Relaxed structures from a DFT study of Pt on Mo's site in free-standing monolayer 2H-MoSe2

They can include metastable forms and reference structures, such as a clean host or a free molecule. Learned potentials proposed many of the starting structures, and made any amorphous part.

A slab (Mo35PtSe72, charge -1, net moment 1 μB), relaxed in rev-vdW-DF2:
108
Lattice="19.8217 0 0 -9.9108 17.1661 0 0 0 19" pbc="T T F"
Se -8.11 16.13 7.637
Se 6.627 1.909 7.815
Se 9.927 1.905 7.843
Se 3.31 1.958 7.803
Se 1.643 4.811 7.849
Se 4.956 4.786 7.835
Se 8.266 4.77 7.833
Se 3.301 7.641 7.839
Se 6.606 7.63 7.832
Se 9.912 7.623 7.833
Se 13.224 7.616 7.842
Se -4.941 10.475 7.82
Se -1.644 10.484 7.836
Se 1.65 10.49 7.842
Se 4.943 10.486 7.839
Se 8.245 10.482 7.835
Se 11.569 10.473 7.815
Se -6.574 13.308 7.762
Se -3.28 13.337 7.805
Se 0.008 13.345 7.836
Se 6.561 13.336 7.849
Se 9.868 13.327 7.805
Se -4.901 16.206 7.763
Se -1.632 16.206 7.819
Se 13.237 1.903 7.884
Se 14.881 4.75 7.884
Se -1.65 4.776 7.889
Se 11.575 4.761 7.853
Se -3.299 7.625 7.855
Se -0.002 7.632 7.864
Se 3.297 13.349 7.864
Se 1.655 16.208 7.855
Se 4.945 16.205 7.889
Se 0.05 1.898 8.033
Se 16.552 1.886 7.972
Se 8.279 16.171 8.029
Mo 3.348 0.013 9.383
Mo -4.946 14.299 9.445
Mo 11.578 14.267 9.381
Mo 4.979 2.861 9.487
Mo 8.267 2.86 9.501
Mo 11.563 2.857 9.53
Mo 3.303 5.747 9.518
Mo 6.612 5.727 9.504
Mo 9.913 5.721 9.51
Mo 13.218 5.723 9.53
Mo -4.953 8.589 9.513
Mo -1.654 8.595 9.526
Mo 1.656 8.594 9.522
Mo 4.955 8.582 9.51
Mo 8.257 8.577 9.504
Mo 11.567 8.578 9.501
Mo -6.591 11.432 9.481
Mo -3.299 11.443 9.495
Mo -0.002 11.443 9.513
Mo 3.294 11.433 9.522
Mo 6.584 11.431 9.518
Mo 9.922 11.427 9.487
Mo -1.649 14.301 9.495
Mo 1.638 14.298 9.526
Mo -3.284 17.156 9.481
Mo -0.005 17.16 9.514
Mo 14.86 2.863 9.58
Mo -1.634 2.968 9.634
Mo 1.759 2.969 9.56
Mo -3.304 5.745 9.552
Mo -0.001 5.745 9.556
Mo 8.212 14.161 9.561
Mo 4.931 14.291 9.557
Mo 6.518 17.095 9.635
Mo 3.28 17.154 9.553
Pt 19.229 0.335 9.818
Se -8.426 16.312 10.886
Se 9.971 13.341 11.149
Se -6.621 13.38 11.112
Se -4.986 16.21 11.113
Se 3.349 1.864 11.152
Se 6.616 1.895 11.163
Se 9.898 1.903 11.186
Se 13.19 1.904 11.224
Se 1.686 4.839 11.243
Se 4.968 4.762 11.171
Se 8.259 4.766 11.176
Se 11.555 4.773 11.193
Se 14.856 4.79 11.224
Se 3.315 7.645 11.192
Se 6.612 7.627 11.179
Se 9.913 7.631 11.175
Se 13.211 7.642 11.186
Se -3.313 7.666 11.205
Se 0.004 7.666 11.206
Se -4.957 10.508 11.173
Se -1.661 10.508 11.186
Se 1.643 10.494 11.195
Se 4.946 10.472 11.192
Se 8.271 10.484 11.171
Se 11.576 10.49 11.163
Se -0.022 13.348 11.186
Se 3.271 13.327 11.207
Se 6.559 13.284 11.244
Se -3.322 13.361 11.151
Se -1.668 16.203 11.174
Se 1.613 16.2 11.206
Se 16.498 1.918 11.267
Se -1.666 4.867 11.271
Se 4.857 16.172 11.271
Se 0.056 2.135 11.358
Se 8.079 16.047 11.363

A slab (Mo35PtSe72, charge -2), relaxed in rev-vdW-DF2:
108
Lattice="19.8217 0 0 -9.9108 17.1661 0 0 0 19" pbc="T T F"
Se -8.141 16.145 7.637
Se 6.624 1.908 7.821
Se 9.93 1.904 7.842
Se 3.313 1.961 7.816
Se 1.644 4.819 7.844
Se 4.952 4.788 7.842
Se 8.265 4.769 7.835
Se 3.298 7.646 7.838
Se 6.605 7.631 7.834
Se 9.913 7.624 7.835
Se 13.228 7.615 7.842
Se -4.943 10.48 7.818
Se -1.645 10.487 7.832
Se 1.647 10.493 7.838
Se 4.938 10.486 7.838
Se 8.24 10.483 7.842
Se 11.571 10.475 7.821
Se -6.59 13.326 7.765
Se -3.288 13.342 7.806
Se 0.007 13.347 7.832
Se 6.559 13.332 7.844
Se 9.869 13.316 7.816
Se -4.925 16.21 7.765
Se -1.637 16.207 7.818
Se 13.247 1.898 7.886
Se 14.891 4.745 7.886
Se -1.64 4.772 7.89
Se 11.58 4.759 7.853
Se -3.296 7.626 7.853
Se -0.001 7.634 7.865
Se 3.299 13.35 7.865
Se 1.658 16.207 7.853
Se 4.958 16.2 7.89
Se 16.568 1.878 7.98
Se 0.078 1.884 8.061
Se 8.318 16.157 8.06
Mo 3.352 0.028 9.4
Mo 11.562 14.249 9.399
Mo -4.955 14.305 9.446
Mo 4.98 2.863 9.495
Mo 8.271 2.858 9.501
Mo 11.569 2.853 9.528
Mo 6.612 5.728 9.505
Mo 9.916 5.719 9.509
Mo 13.225 5.72 9.528
Mo 3.294 5.76 9.52
Mo -4.95 8.591 9.511
Mo -1.653 8.6 9.523
Mo 1.655 8.601 9.52
Mo 4.951 8.586 9.509
Mo 8.256 8.576 9.505
Mo 11.571 8.575 9.501
Mo -6.584 11.439 9.482
Mo -3.299 11.444 9.492
Mo -0.004 11.446 9.509
Mo 3.29 11.432 9.52
Mo 6.569 11.433 9.52
Mo 9.922 11.422 9.495
Mo -1.649 14.302 9.492
Mo 1.636 14.298 9.523
Mo -3.288 17.149 9.482
Mo -0.004 17.158 9.51
Mo 14.871 2.858 9.581
Mo -1.627 2.978 9.643
Mo 1.782 2.998 9.57
Mo -3.295 5.748 9.551
Mo 0.004 5.749 9.559
Mo 8.205 14.124 9.57
Mo 4.934 14.288 9.559
Mo 3.285 17.146 9.551
Mo 6.519 17.086 9.643
Pt 19.223 0.346 9.84
Se -8.453 16.325 10.881
Se -6.622 13.382 11.119
Se -3.324 13.363 11.147
Se -4.989 16.21 11.12
Se 3.357 1.866 11.163
Se 6.62 1.892 11.162
Se 9.903 1.9 11.183
Se 13.197 1.899 11.22
Se 4.964 4.769 11.172
Se 8.26 4.764 11.174
Se 11.56 4.77 11.19
Se 14.865 4.787 11.22
Se 6.61 7.628 11.178
Se 9.915 7.631 11.174
Se 13.217 7.64 11.183
Se -3.31 7.669 11.202
Se 0.004 7.672 11.203
Se 3.312 7.654 11.193
Se -4.954 10.51 11.171
Se -1.661 10.512 11.183
Se 1.638 10.498 11.193
Se 4.938 10.471 11.193
Se 8.263 10.482 11.171
Se 11.582 10.487 11.161
Se -0.024 13.349 11.183
Se 3.268 13.327 11.203
Se 9.973 13.326 11.163
Se -1.668 16.201 11.171
Se 1.614 16.198 11.202
Se 16.509 1.913 11.27
Se -1.66 4.874 11.276
Se 1.689 4.857 11.259
Se 6.549 13.275 11.258
Se 4.86 16.167 11.275
Se 0.074 2.146 11.363
Se 8.089 16.029 11.363
